Relaxed surfaces of KBa2Si2V4N11 (P4bm)

Miller indices refer to the conventional cell with roughly a = 10.7 Å, c = 5.0 Å. A slab's termination, or an adsorbate's site, needn't be the most stable one. Unless it was free, the lattice is the bulk crystal's, which may come from another functional.

A (111) slab (12 Ba, 6 K, 66 N, 12 Si and 24 V atoms), relaxed in r2SCAN with the first 44 atoms held:
120
Lattice="11.9094 0 0 2.0444 11.7326 0 0 0 27.9438" pbc="T T F"
Ba 11.509 4.67 11.746
N 2.025 6.709 11.673
N 6.948 9.041 12.049
N 5.167 11.159 12.049
K 2.796 2.351 12.131
K 9.773 8.218 12.131
Ba 7.878 11.631 12.841
N 9.812 0.346 12.874
N 6.957 3.741 12.874
V 11.537 1.153 13.056
V 8.049 5.302 13.056
Si 1.697 6.434 13.381
N 6.88 6.647 13.464
N 2.797 11.503 13.464
N 1.795 4.709 13.583
N 11.924 6.826 13.583
V 6.605 8.41 13.632
V 4.487 10.929 13.632
N 4.947 2.308 14.142
N 4.88 9.11 14.075
N 10.1 10.344 14.142
N 11.813 2.519 14.184
N 9.442 5.339 14.184
Si 8.758 0.196 14.276
Si 6.63 2.728 14.276
N 7.651 1.426 14.363
Ba 4.532 5.132 14.368
N 2.719 7.293 14.363
Ba 12.81 9.45 14.368
V 1.072 3.758 14.847
V 10.863 6.278 14.847
N 3.314 0.186 14.898
N 7.729 9.099 14.898
Si 3.826 8.224 15.172
V 3.887 1.802 15.423
V 9.419 9.386 15.423
N 9.836 0.108 15.639
N 2.465 2.934 15.619
N 6.727 3.805 15.639
N 10.291 7.791 15.619
N 11.89 4.99 15.822
Ba 9.464 2.951 15.895
N 4.903 7.322 16.198
N 3.123 9.44 16.198
K 4.98 4.274 7.982
K 12.042 10.039 7.982
N 5.095 1.584 8.14
N 9.412 10.614 8.14
N 12.055 2.148 8.884
N 9.118 5.641 8.884
Ba 7.709 1.475 8.981
V 1.759 2.673 8.959
V 9.912 7.14 8.959
N 3.966 6.459 9.367
N 2.111 8.665 9.367
V 4.503 1.005 9.543
N 2.688 1.354 9.514
N 8.772 8.282 9.514
V 8.74 10.13 9.543
Si 3.65 8.075 9.637
N 2.124 4.206 9.833
N 11.485 7.236 9.833
N 10.117 0.32 9.933
N 6.985 4.045 9.933
N 7.005 10.896 9.888
Si 10.808 1.915 10.08
N 9.655 3.112 10.084
Si 8.674 4.453 10.08
N 4.843 9.079 10.111
Ba 6.607 6.872 10.382
Ba 2.972 11.195 10.382
V 3.132 5.479 10.621
V 12.912 8.012 10.621
N 5.405 1.946 10.903
N 9.822 10.857 10.903
Si 5.96 10.018 10.986
V 5.948 3.559 11.289
V 11.504 11.116 11.289
N 4.468 4.689 11.45
N 12.364 9.463 11.45
N 11.818 1.85 11.504
N 8.784 5.459 11.504
K 0.837 0.754 16.316
K 7.864 6.561 16.316
Ba 6.181 10.204 16.836
N 4.436 1.313 16.983
N 9.032 10.011 16.983
V 6.436 3.946 17.483
Si 11.96 5.049 17.543
V 11.969 11.53 17.483
N 5.199 5.262 17.907
V 4.991 6.994 17.877
V 2.815 9.583 17.877
N 13.053 10.085 17.907
N 12.283 3.443 17.993
N 10.433 5.644 17.993
N 1.273 6.077 18.125
N 10.421 1.36 18.164
N 8.062 4.166 18.164
Ba 2.976 3.6 18.404
Ba 11.034 8.181 18.404
Si 4.984 1.206 18.593
N 5.861 2.686 18.551
N 6.488 7.789 18.591
N 3.398 7.864 18.578
Si 9.021 10.57 18.593
N 3.854 10.921 18.591
N 10.629 11.179 18.551
N 7.947 11.689 19.125
V 11.403 2.504 19.152
V 9.357 4.937 19.152
Si 2.195 6.852 19.242
N 3.537 1.268 19.568
N 8.833 9.134 19.568
V 2.075 0.404 19.818
Ba 8.081 1.788 19.763
V 7.731 7.841 19.818
N 0.77 1.525 20.009
N 10.206 3.575 20.002
N 8.612 6.363 20.009

A (110) slab (8 Ba, 4 K, 44 N, 8 Si and 16 V atoms), relaxed in r2SCAN:
80
Lattice="4.9343 0 0 0 15.3288 0 0 0 31.1288" pbc="T T F"
K 0.301 0.076 8.206
N 3.207 10.002 8.95
N 3.146 13.763 8.856
Ba 0.774 11.447 8.987
N 0.925 2.572 9.084
V 2.562 5.545 9.079
N 0.883 5.393 9.408
N 3.412 4.007 9.728
N 3.084 6.994 9.692
Si 0.165 3.911 9.923
V 2.783 8.914 10.095
V 2.195 2.586 10.232
V 2.643 14.326 10.303
N 2.755 0.985 10.43
N 1.056 9.16 10.379
N 0.936 13.842 10.447
N 0.79 3.499 11.505
Ba 0.374 6.725 11.698
N 3.617 9.222 11.839
Si 0.332 9.818 11.776
N 0.426 11.455 11.83
Si 0.267 13.084 11.827
N 3.549 13.667 11.924
Ba 0.181 0.786 12.025
Si 0.468 3.697 13.226
N 1.091 9.026 13.155
N 1.026 13.797 13.261
V 2.777 8.747 13.409
N 3.167 6.939 13.548
V 2.713 14.044 13.546
N 3.697 3.695 13.658
N 3.108 0.483 13.791
N 1.122 5.126 13.902
N 1.119 2.359 14.099
V 2.822 5.352 14.268
V 2.817 2.108 14.427
Ba 0.501 11.415 14.649
N 3.145 9.674 14.934
N 3.082 13.125 15.074
K 0.286 7.543 15.465
K 0.286 15.207 15.664
N 3.082 5.46 16.055
N 3.145 2.01 16.195
Ba 0.501 3.75 16.479
V 2.817 9.772 16.701
V 2.822 13.016 16.861
N 1.119 10.023 17.029
N 1.122 12.791 17.227
N 3.108 8.147 17.338
N 3.697 11.359 17.471
V 2.713 6.379 17.583
N 3.167 14.603 17.581
V 2.777 1.083 17.72
N 1.026 6.133 17.868
Si 0.468 11.361 17.903
N 1.091 1.362 17.973
Ba 0.181 8.451 19.104
N 3.549 6.003 19.205
N 3.617 1.557 19.29
N 0.426 3.79 19.299
Si 0.267 5.42 19.302
Si 0.332 2.154 19.352
Ba 0.374 14.389 19.431
N 0.79 11.163 19.624
N 1.056 1.495 20.749
N 0.936 6.178 20.682
N 2.755 8.649 20.699
V 2.643 6.661 20.826
V 2.195 10.25 20.897
V 2.783 1.25 21.034
Si 0.165 11.575 21.206
N 3.412 11.672 21.401
N 3.084 14.659 21.437
N 0.883 13.057 21.72
N 0.925 10.237 22.045
V 2.562 13.209 22.049
Ba 0.774 3.783 22.142
N 3.207 2.338 22.179
N 3.146 6.098 22.273
K 0.301 7.74 22.923

A (111) slab (12 Ba, 6 K, 66 N, 12 Si and 24 V atoms), relaxed in r2SCAN with the first 46 atoms held:
120
Lattice="11.9094 0 0 2.0444 11.7326 0 0 0 28.4295" pbc="T T F"
N 9.836 0.108 12.049
N 2.465 2.934 12.028
N 6.727 3.805 12.049
N 10.291 7.791 12.028
N 11.89 4.99 12.232
Ba 9.464 2.951 12.305
N 4.903 7.322 12.607
N 3.123 9.44 12.607
K 0.752 0.632 12.69
K 7.729 6.499 12.69
N 4.913 2.022 13.433
Ba 5.833 9.912 13.399
N 9.812 10.359 13.433
V 6.005 3.583 13.615
V 11.537 11.167 13.615
Si 11.562 4.715 13.94
N 4.836 4.928 14.022
N 12.662 9.784 14.022
N 11.66 2.99 14.142
N 9.879 5.107 14.142
V 4.561 6.691 14.191
V 2.442 9.211 14.191
N 2.836 7.391 14.633
N 2.903 0.589 14.7
N 9.768 0.8 14.743
N 7.398 3.62 14.743
N 8.055 8.625 14.7
Si 4.585 1.009 14.835
Si 8.758 10.21 14.835
Ba 2.487 3.413 14.926
N 12.584 5.574 14.922
Ba 10.766 7.731 14.926
N 7.651 11.44 14.922
V 10.937 2.039 15.406
V 8.819 4.559 15.406
N 5.685 7.38 15.457
N 3.314 10.2 15.457
Si 1.781 6.505 15.73
V 1.842 0.083 15.982
V 7.375 7.667 15.982
N 0.421 1.215 16.177
N 4.683 2.086 16.198
N 8.247 6.072 16.177
N 9.836 10.122 16.198
N 9.846 3.271 16.381
Ba 7.42 1.232 16.454
N 12.015 1.849 7.897
N 8.816 5.653 7.897
Ba 11.049 4.284 8.315
K 2.749 2.142 8.36
K 9.559 8.207 8.36
N 6.536 9.663 8.51
N 5.709 10.647 8.51
N 10.04 0.349 9.316
V 11.675 1.091 9.313
N 6.999 3.965 9.316
V 8.011 5.448 9.313
N 6.858 6.943 9.703
N 3.085 11.431 9.703
Ba 7.94 11.683 9.669
N 1.788 4.661 9.843
N 11.876 6.828 9.843
V 6.542 8.565 10.072
V 4.629 10.841 10.072
Si 1.488 6.258 10.243
N 5.005 2.382 10.52
N 10.183 10.388 10.52
Si 8.905 0.276 10.559
N 11.886 2.535 10.575
Si 6.733 2.859 10.559
Ba 4.657 5.187 10.626
N 9.471 5.408 10.575
N 4.813 9.054 10.591
Ba 12.886 9.564 10.626
N 7.762 1.52 10.67
N 2.668 7.25 10.782
V 1.059 3.712 11.228
V 10.816 6.272 11.228
N 3.476 0.196 11.279
N 7.767 9.257 11.279
Si 3.775 8.181 11.632
V 3.93 1.857 11.801
V 9.481 9.419 11.801
N 2.883 5.598 16.696
N 12.987 7.746 16.696
K 5.676 4.727 16.828
K 12.608 10.647 16.828
Ba 3.735 8.148 17.585
N 2.855 0.301 17.664
N 7.764 8.627 17.664
V 3.992 1.924 17.787
V 9.557 9.469 17.787
Si 9.539 3.013 18.089
N 2.735 3.216 18.166
N 10.615 8.008 18.166
N 9.691 1.3 18.285
N 7.877 3.458 18.285
V 2.536 4.975 18.281
V 12.313 7.511 18.281
N 12.752 5.715 18.772
N 5.351 2.058 18.859
N 9.923 10.784 18.859
Ba 0.432 1.583 19.014
Ba 8.611 6.02 19.014
Si 6.724 8.775 18.983
Si 4.866 10.984 18.983
N 10.598 3.904 19.061
N 3.881 5.692 19.281
N 13.25 8.712 19.281
N 6.18 10.203 19.507
V 8.908 0.38 19.578
V 6.836 2.845 19.578
N 6.223 7.334 19.623
N 3.361 10.738 19.623
Si 11.698 4.829 19.901
V 5.332 5.877 20.204
V 1.772 10.11 20.204
N 7.861 1.603 20.342
N 6.355 4.501 20.338
N 12.502 11.354 20.338

A (001) slab (12 Ba, 6 K, 66 N, 12 Si and 24 V atoms), relaxed in r2SCAN with the first 52 atoms held:
120
Lattice="10.8391 0 0 0 10.8391 0 0 0 30.6029" pbc="T T F"
K 0 0 12.834
K 5.42 5.42 12.834
Si 6.589 1.169 12.919
Si 1.169 4.25 12.919
Si 9.67 6.589 12.919
Si 4.25 9.67 12.919
N 5.42 0 13.022
Ba 3.425 1.995 13.027
Ba 8.844 3.425 13.027
N 0 5.42 13.022
Ba 1.995 7.414 13.027
Ba 7.414 8.844 13.027
N 8.105 0.73 13.649
N 0.73 2.734 13.649
N 6.149 2.686 13.649
N 2.686 4.69 13.649
N 8.153 6.149 13.649
N 10.109 8.105 13.649
N 4.69 8.153 13.649
N 2.734 10.109 13.649
V 8.5 0.753 15.342
V 0.753 2.339 15.342
V 6.172 3.08 15.342
V 3.08 4.667 15.342
V 7.759 6.172 15.342
V 4.667 7.759 15.342
V 10.087 8.5 15.342
V 2.339 10.087 15.342
N 1.874 0.941 15.701
N 9.898 1.874 15.701
N 4.479 3.546 15.701
N 7.293 4.479 15.701
N 3.546 6.361 15.701
N 6.361 7.293 15.701
N 0.941 8.965 15.701
N 8.965 9.898 15.701
N 6.988 1.568 16.185
N 1.568 3.851 16.185
N 9.271 6.988 16.185
N 3.851 9.271 16.185
K 0 0 17.769
K 5.42 5.42 17.769
Si 6.589 1.169 17.853
Si 1.169 4.25 17.853
Si 9.67 6.589 17.853
Si 4.25 9.67 17.853
N 5.42 0 17.956
Ba 3.425 1.995 17.962
Ba 8.844 3.425 17.962
N 0 5.42 17.956
Ba 1.995 7.414 17.962
Ba 7.414 8.844 17.962
K 5.42 5.42 8.14
Ba 3.374 1.929 8.511
Ba 8.91 3.374 8.511
Ba 1.929 7.465 8.511
Ba 7.465 8.91 8.511
N 5.42 0 8.783
N 8.137 0.746 8.845
N 0.746 2.702 8.845
N 6.128 2.759 8.843
N 2.759 4.712 8.843
N 0 5.42 8.783
N 8.08 6.128 8.843
N 4.712 8.08 8.843
N 10.093 8.137 8.845
N 2.702 10.093 8.845
Si 6.518 1.137 9.243
Si 1.137 4.321 9.243
Si 9.703 6.518 9.243
Si 4.321 9.703 9.243
V 8.598 0.695 10.567
V 0.695 2.241 10.567
V 6.115 3.169 10.615
V 3.169 4.724 10.615
V 7.67 6.115 10.615
V 4.724 7.67 10.615
V 10.145 8.598 10.567
V 2.241 10.145 10.567
N 1.92 1.012 10.924
N 9.827 1.92 10.924
N 1.012 8.919 10.924
N 8.919 9.827 10.924
N 4.42 3.537 10.972
N 7.302 4.42 10.972
N 3.537 6.419 10.972
N 6.419 7.302 10.972
N 6.854 1.434 11.098
N 1.434 3.985 11.098
N 9.405 6.854 11.098
N 3.985 9.405 11.098
N 8.13 0.718 18.493
N 0.718 2.709 18.493
N 6.135 2.703 18.506
N 2.703 4.704 18.506
N 8.136 6.135 18.506
N 4.704 8.136 18.506
N 10.121 8.13 18.493
N 2.709 10.121 18.493
V 8.484 0.778 20.25
V 0.778 2.355 20.25
V 10.061 8.484 20.25
V 2.355 10.061 20.25
V 6.196 3.065 20.264
V 3.065 4.643 20.264
V 7.774 6.196 20.264
V 4.643 7.774 20.264
N 1.816 0.927 20.618
N 9.912 1.816 20.618
N 4.48 3.599 20.557
N 7.24 4.48 20.557
N 3.599 6.359 20.557
N 6.359 7.24 20.557
N 0.927 9.023 20.618
N 9.023 9.912 20.618
N 7.059 1.619 20.941
N 1.619 3.78 20.941
N 9.22 7.059 20.941
N 3.78 9.22 20.941
K 0 0 22.692

A (201) slab (12 Ba, 6 K, 66 N, 12 Si and 24 V atoms), relaxed in r2SCAN with the first 48 atoms held:
120
Lattice="10.8391 0 0 0 14.6586 0 0 0 26.7458" pbc="T T F"
V 7.759 1.708 11.411
V 8.5 9.038 11.411
N 3.546 2.089 11.549
N 9.271 2.879 11.485
Ba 7.414 5.448 11.549
N 1.874 9.419 11.549
N 6.988 10.209 11.485
Ba 8.844 12.777 11.549
V 3.08 0.596 12.424
V 2.339 7.925 12.424
Ba 1.995 4.391 12.511
N 10.109 5.32 12.506
N 4.69 5.355 12.473
Ba 3.425 11.72 12.511
N 6.149 12.649 12.506
N 0.73 12.685 12.473
N 7.293 0.698 12.816
N 8.965 8.027 12.816
Si 9.67 3.707 12.987
Si 6.589 11.036 12.987
N 4.479 0.008 13.444
N 0.941 7.337 13.444
V 10.087 6.751 13.492
V 6.172 14.081 13.492
N 1.568 0.56 13.596
N 3.851 7.889 13.596
K 5.42 2.786 13.711
K 0 10.115 13.711
N 8.153 3.874 13.823
N 8.105 11.203 13.823
N 0 2.912 13.85
N 5.42 10.241 13.85
V 4.667 6.204 13.991
V 0.753 13.533 13.991
Si 1.169 1.978 14.561
N 6.361 6.101 14.57
Si 4.25 9.307 14.561
N 9.898 13.43 14.57
N 2.686 2.794 14.805
N 2.734 10.124 14.805
V 7.759 5.03 15.059
N 9.271 6.201 15.133
V 8.5 12.36 15.059
N 6.988 13.53 15.133
Ba 8.844 1.441 15.197
N 3.546 5.411 15.198
Ba 7.414 8.77 15.197
N 1.874 12.74 15.198
N 2.714 12.795 7.796
N 2.598 5.563 7.921
Ba 8.807 10.059 8.151
Ba 1.929 0.665 8.412
Ba 3.449 8.049 8.526
N 6.211 9.243 8.638
N 10.247 1.913 8.708
N 3.757 2.564 8.719
N 1.453 9.876 8.693
V 2.722 11.532 8.815
V 2.657 4.225 8.883
N 7.2 11.81 9.122
N 9.244 4.662 9.22
K 5.576 14.06 9.468
N 4.349 11.271 9.649
Si 9.763 0.702 9.712
K 0.058 6.669 9.703
Si 6.52 8.027 9.713
V 6.071 10.751 9.731
V 10.179 3.433 9.773
N 1.062 4.051 9.769
N 8.132 7.86 10.13
N 0.003 14.195 10.134
N 8.193 0.467 10.22
N 3.909 4.569 10.204
N 5.405 6.95 10.193
N 1.553 11.891 10.21
V 4.54 2.848 10.261
V 0.869 10.207 10.291
N 9.882 9.995 10.689
N 6.304 2.567 10.781
Si 4.24 6.042 10.978
Si 1.186 13.376 10.964
N 2.729 6.849 11.13
N 2.697 14.171 11.128
Ba 3.498 0.482 16.02
Ba 1.946 7.702 16.018
N 0.703 1.316 16.133
N 6.215 1.287 16.123
V 3.124 3.903 16.113
N 10.05 8.631 16.105
V 2.26 11.226 16.087
N 4.725 8.652 16.158
N 7.153 4.042 16.394
N 9.066 11.412 16.501
Si 9.602 7.045 16.628
Si 6.647 14.383 16.646
N 6.208 10.927 16.874
N 9.976 3.521 16.974
Si 5.004 12.091 16.989
V 6.218 2.744 17.141
N 4.484 3.261 17.062
V 10.063 10.048 17.128
N 0.909 10.603 17.062
Si 0.261 4.745 17.17
K 0.028 13.523 17.347
N 1.688 3.874 17.353
K 5.517 6.055 17.443
N 0.073 6.334 17.42
N 3.67 11.157 17.355
N 5.326 13.616 17.424
V 0.289 2.332 17.506
V 5.114 9.686 17.493
N 8.136 7.196 17.565
N 8.052 14.376 17.681
N 7.213 2.273 18.622
V 8.465 1.094 18.73
N 10.245 1.341 18.736
N 9.113 9.607 18.691
V 7.858 8.368 18.777
N 6.144 8.928 18.789
Ba 7.697 11.859 18.8

A (101) slab (12 Ba, 6 K, 66 N, 12 Si and 24 V atoms), relaxed in r2SCAN with the first 44 atoms held:
120
Lattice="10.8391 0 0 0 11.9094 0 0 0 29.0992" pbc="T T F"
N 2.734 3.854 12.121
V 6.172 8.023 12.084
N 4.479 8.595 12.217
V 0.753 7.349 12.391
N 1.568 9.074 12.532
Ba 1.995 1.144 12.672
Si 9.67 0.347 12.915
N 4.69 2.074 12.932
N 9.898 7.074 12.91
N 10.109 2.03 12.952
V 8.5 5.905 13.048
N 1.874 6.225 13.297
K 5.42 11.157 13.323
N 6.988 6.996 13.477
N 0 11.235 13.494
V 2.339 4.535 13.672
N 8.153 0.25 13.762
Si 1.169 10.128 13.884
N 8.965 4.512 14.076
V 10.087 3.09 14.329
Ba 8.844 9.422 14.325
N 2.686 10.831 14.367
N 0.941 3.663 14.463
V 4.667 2.416 14.636
N 3.851 4.141 14.777
Ba 3.425 8.12 14.918
N 6.361 2.141 15.156
Si 6.589 7.324 15.161
N 6.149 9.007 15.197
N 0.73 9.051 15.177
V 7.759 0.972 15.294
N 3.546 1.292 15.542
K 0 6.225 15.569
N 9.271 2.064 15.723
N 5.42 6.303 15.739
V 3.08 11.512 15.917
N 8.105 7.227 16.008
Si 4.25 5.196 16.13
N 7.293 11.489 16.322
Ba 7.414 4.489 16.571
N 2.734 5.898 16.612
V 6.172 10.067 16.575
N 4.479 10.64 16.708
V 0.753 9.393 16.882
V 1.09 5.015 7.947
N 1.694 6.607 8.215
Ba 1.881 10.882 8.259
N 10.191 4.861 8.358
N 10.163 11.668 8.371
N 3.627 0.792 8.468
V 8.729 3.859 8.494
N 2.202 3.749 8.589
N 0.015 8.929 8.744
Si 9.715 10.118 8.789
K 5.5 9.064 8.907
N 7.413 4.796 9.09
V 2.548 2.112 9.21
N 8.141 9.808 9.202
Si 1.23 7.863 9.31
N 9.125 2.386 9.407
V 10.096 0.922 9.718
Ba 8.975 7.131 9.838
N 2.672 8.726 9.802
N 1.007 1.367 9.861
V 4.461 0.397 10.036
N 6.205 11.815 10.257
N 3.764 2.028 10.553
Si 6.653 5.235 10.621
Ba 3.439 6.019 10.562
V 7.671 10.805 10.645
N 6.179 6.936 10.672
N 0.731 6.974 10.698
N 3.456 11.106 10.916
K 0.068 4.068 11.094
N 5.423 4.227 11.128
N 9.186 0.007 11.171
V 3.045 9.411 11.4
N 8.105 5.14 11.559
Si 4.27 3.194 11.734
N 7.195 9.522 11.762
Ba 7.427 2.413 12.03
N 1.642 11.252 16.865
Ba 1.992 3.09 17.174
N 4.833 3.981 17.247
N 9.816 8.895 17.297
Si 9.627 2.29 17.407
N 10.211 3.904 17.354
N 1.758 8.185 17.529
K 5.471 1.235 17.783
V 8.515 7.853 17.757
N 10.68 1.2 18.018
N 6.658 9.089 17.979
N 8.084 2.189 18.182
V 2.305 6.581 18.281
Si 0.902 11.889 18.293
N 9.058 6.207 18.426
V 10.147 4.892 18.791
N 0.37 10.379 18.842
Ba 8.694 11.242 18.837
N 0.974 5.642 18.893
V 4.83 4.155 18.974
N 4.1 5.734 19.157
Ba 3.488 10.173 19.213
N 2.126 0.625 19.365
N 3.6 2.921 19.6
N 6.47 4.002 19.667
N 8.327 8.368 19.714
Si 6.727 8.911 19.709
V 7.865 2.838 19.768
N 2.773 7.774 19.892
Si 4.273 7.148 20.022
N 9.269 3.881 20.119
K 0.137 8.134 20.122
V 3.093 1.543 20.42
N 6.472 10.498 20.423
N 5.687 7.809 20.484
N 4.501 0.544 20.846
N 7.348 1.275 20.759
Ba 7.751 6.075 20.855
V 6.183 0.096 21.183
